Relaxed structures: F-43m CdS(110) on Cmme Pb2OClF(010)

4 cells of CdS(110) on 3 of Pb2OClF(010), with [1-10] along [10-1]; the film is strained by +3.7% and −2.2% in the plane and −1.4% along its normal. The learned potential PET-MAD placed the film on the substrate, for up to three pairs of terminations. DFT then relaxed up to 6 Å on each side of the interface, with the rest of the substrate held and the rest of the film rigid, and the same atoms of each slab alone.

The interface (44 Cd, 18 Cl, 18 F, 18 O, 36 Pb and 44 S atoms), relaxed in r2SCAN+rVV10:
178
Lattice="5.7265 5.7346 0 -11.4531 5.7346 0 0 0 53.76" pbc="T T F"
Cl -5.722 4.505 6.675
Cl 0.005 4.505 6.675
Cl -5.722 10.239 6.675
Pb 0 1.211 8.1
Pb -8.591 4.424 8.149
Pb -2.864 4.424 8.149
Pb 2.863 4.424 8.149
Pb -5.727 6.945 8.1
Pb 0 6.945 8.1
O -10.004 5.78 9.433
O -7.181 5.784 9.432
O -4.278 5.78 9.433
O -1.454 5.784 9.432
O 1.449 5.78 9.433
O 4.272 5.784 9.432
F -4.249 2.909 9.456
F -1.478 2.906 9.459
F 1.478 2.909 9.456
F -7.204 8.641 9.459
F -4.249 8.644 9.456
F -1.477 8.641 9.459
Pb -5.73 4.495 10.718
Pb -0.003 4.495 10.718
Pb -5.73 10.23 10.718
Pb -8.593 7.03 10.766
Pb -2.867 7.03 10.766
Pb 2.86 7.03 10.766
Cl 0 1.28 12.592
Cl -8.59 4.455 12.592
Cl -2.863 4.455 12.592
Cl 2.863 4.455 12.592
Cl -5.726 7.014 12.592
Cl 0 7.014 12.592
Pb -5.726 4.463 14.406
Pb 0 4.463 14.406
Pb -8.59 7.007 14.406
Pb -2.863 7.007 14.406
Pb 2.863 7.007 14.406
Pb -5.726 10.197 14.406
F -4.295 2.867 15.709
F -1.432 2.867 15.709
F 1.432 2.867 15.709
O -10.022 5.735 15.709
O -7.158 5.735 15.709
O -4.295 5.735 15.709
O -1.432 5.735 15.709
O 1.432 5.735 15.709
O 4.295 5.735 15.709
F -7.158 8.602 15.709
F -4.295 8.602 15.709
F -1.432 8.602 15.709
Pb 0 1.272 17.012
Pb -8.59 4.463 17.012
Pb -2.863 4.463 17.012
Pb 2.863 4.463 17.012
Pb -5.726 7.007 17.012
Pb 0 7.007 17.012
Cl -5.727 4.455 18.826
Cl 0 4.455 18.826
Cl -8.59 7.014 18.826
Cl -2.863 7.014 18.826
Cl 2.863 7.014 18.826
Cl -5.726 10.19 18.826
Pb -2.85 4.468 20.625
Pb -0.014 6.98 20.613
Pb 0.006 1.25 20.676
Pb -8.601 4.488 20.664
Pb 2.835 4.492 20.663
Pb -5.727 6.98 20.691
F -4.312 2.882 21.872
F -1.435 2.897 21.922
O -1.458 5.74 21.941
O 4.267 5.751 21.948
F -7.161 8.58 21.941
F -1.472 8.581 21.87
F 1.418 2.877 21.979
O -10.004 5.728 21.997
O -7.132 5.7 22.011
O -4.267 5.705 22.023
O 1.387 5.741 21.953
F -4.256 8.552 22.005
Pb -5.713 4.414 23.23
Pb -2.845 7.037 23.229
Pb -0.008 4.428 23.268
Pb 2.849 7.028 23.259
Pb -8.607 7.075 23.29
Pb -5.788 10.221 23.296
Cl -0.098 1.467 24.602
Cl 2.753 4.441 24.641
Cl -5.131 6.473 25.103
S -4.071 2.594 26.343
S -1.262 5.448 26.302
S -8.318 6.74 26.519
S -5.377 9.667 26.537
Cd -3.702 5.034 26.814
Cd -7.778 9.143 26.892
Cd -10.727 6.341 26.968
Cd -0.627 7.721 27.031
Cd -3.047 1.526 28.415
Cd -0.186 4.401 28.384
S -0.56 1.915 28.644
S 2.329 4.744 28.563
Cd -7.281 5.804 28.577
Cd -4.449 8.645 28.597
S -1.928 9.018 28.668
S -4.785 6.147 28.763
S -4.063 2.529 30.579
Cd 3.388 3.681 30.628
S -1.175 5.414 30.563
S -8.391 6.89 30.624
S -5.541 9.758 30.635
Cd 0.552 0.799 30.656
Cd -3.671 5.024 30.728
Cd -0.845 7.925 30.702
Cd -3.036 1.521 32.675
S -0.522 1.872 32.673
Cd -0.173 4.388 32.675
S 2.341 4.739 32.673
Cd -7.331 5.822 32.675
S -4.817 6.173 32.673
Cd -4.468 8.689 32.675
S -1.954 9.04 32.673
Cd 0.543 0.804 34.718
S -4.101 2.589 34.716
Cd 3.406 3.671 34.718
Cd -3.752 5.105 34.718
S -1.238 5.456 34.716
S -8.396 6.89 34.716
Cd -0.889 7.972 34.718
S -5.533 9.757 34.716
Cd -3.036 1.521 36.761
S -0.522 1.872 36.759
Cd -0.173 4.388 36.761
S 2.341 4.739 36.759
Cd -7.331 5.822 36.761
S -4.817 6.173 36.759
Cd -4.468 8.689 36.761
S -1.954 9.04 36.759
Cd 0.543 0.804 38.804
S -4.101 2.589 38.802
Cd 3.406 3.671 38.804
Cd -3.752 5.105 38.804
S -1.238 5.456 38.802
S -8.396 6.89 38.802
Cd -0.889 7.972 38.804
S -5.533 9.757 38.802
Cd -3.036 1.521 40.847
S -0.522 1.872 40.845
Cd -0.173 4.388 40.847
S 2.341 4.739 40.845
Cd -7.331 5.822 40.847
S -4.817 6.173 40.845
Cd -4.468 8.689 40.847
S -1.954 9.04 40.845
Cd 0.578 0.769 42.822
Cd 3.441 3.636 42.822
Cd -3.717 5.07 42.822
Cd -0.854 7.937 42.822
S -4.069 2.558 42.921
S -1.206 5.425 42.921
S -8.364 6.859 42.921
S -5.501 9.726 42.921
S -0.505 1.855 44.865
S 2.359 4.722 44.865
S -4.8 6.156 44.865
S -1.936 9.023 44.865
Cd -0.148 4.364 45.044
Cd -7.306 5.797 45.044
Cd 2.715 7.231 45.044
Cd -4.443 8.664 45.044
Cd -3.439 4.789 46.425
Cd -10.598 6.222 46.425
Cd -0.576 7.656 46.425
Cd -7.734 9.09 46.425
S -4.018 2.503 47.099
S -1.154 5.371 47.099
S -8.313 6.804 47.099
S -5.449 9.672 47.099

The strained slab of F-43m CdS(110) alone (44 Cd and 44 S atoms), relaxed in r2SCAN+rVV10:
88
Lattice="5.7265 5.7346 0 -11.4531 5.7346 0 0 0 34.56" pbc="T T F"
S -4.026 2.506 6.94
S -1.163 5.373 6.94
S -8.321 6.806 6.94
S -5.457 9.674 6.94
Cd -3.448 4.791 7.614
Cd -10.606 6.225 7.614
Cd -0.584 7.658 7.615
Cd -7.743 9.092 7.615
Cd -0.157 4.366 8.997
Cd -7.315 5.8 8.997
Cd 2.707 7.234 8.997
Cd -4.452 8.667 8.997
S -0.513 1.858 9.174
S 2.35 4.725 9.175
S -4.808 6.159 9.174
S -1.945 9.026 9.175
S -4.077 2.561 11.12
S -1.214 5.428 11.12
S -8.372 6.862 11.12
S -5.509 9.729 11.12
Cd 0.57 0.772 11.216
Cd 3.433 3.639 11.216
Cd -3.725 5.073 11.216
Cd -0.862 7.94 11.216
Cd -3.045 1.524 13.195
S -0.531 1.876 13.193
Cd -0.181 4.391 13.195
S 2.333 4.743 13.193
Cd -7.34 5.825 13.195
S -4.826 6.176 13.193
Cd -4.476 8.692 13.195
S -1.962 9.044 13.193
Cd 0.534 0.807 15.238
S -4.11 2.592 15.236
Cd 3.398 3.675 15.238
Cd -3.761 5.108 15.238
S -1.246 5.46 15.236
S -8.405 6.893 15.236
Cd -0.897 7.976 15.238
S -5.541 9.761 15.236
Cd -3.045 1.524 17.281
S -0.531 1.876 17.279
Cd -0.181 4.391 17.281
S 2.333 4.743 17.279
Cd -7.34 5.825 17.281
S -4.826 6.176 17.279
Cd -4.476 8.692 17.281
S -1.962 9.044 17.279
Cd 0.534 0.807 19.324
S -4.11 2.592 19.322
Cd 3.398 3.675 19.324
Cd -3.761 5.108 19.324
S -1.246 5.46 19.322
S -8.405 6.893 19.322
Cd -0.897 7.976 19.324
S -5.541 9.761 19.322
Cd -3.045 1.524 21.367
S -0.531 1.876 21.365
Cd -0.181 4.391 21.367
S 2.333 4.743 21.365
Cd -7.34 5.825 21.367
S -4.826 6.176 21.365
Cd -4.476 8.692 21.367
S -1.962 9.044 21.365
Cd 0.569 0.772 23.342
Cd 3.433 3.64 23.342
Cd -3.726 5.073 23.342
Cd -0.862 7.941 23.342
S -4.078 2.561 23.441
S -1.214 5.428 23.441
S -8.373 6.862 23.441
S -5.509 9.729 23.441
S -0.513 1.858 25.385
S 2.35 4.726 25.385
S -4.808 6.159 25.385
S -1.945 9.027 25.385
Cd -0.156 4.367 25.564
Cd -7.315 5.801 25.564
Cd 2.707 7.234 25.564
Cd -4.451 8.668 25.564
Cd -3.448 4.792 26.945
Cd -10.606 6.226 26.945
Cd -0.585 7.659 26.945
Cd -7.743 9.093 26.945
S -4.026 2.507 27.619
S -1.163 5.374 27.619
S -8.321 6.808 27.619
S -5.458 9.675 27.619
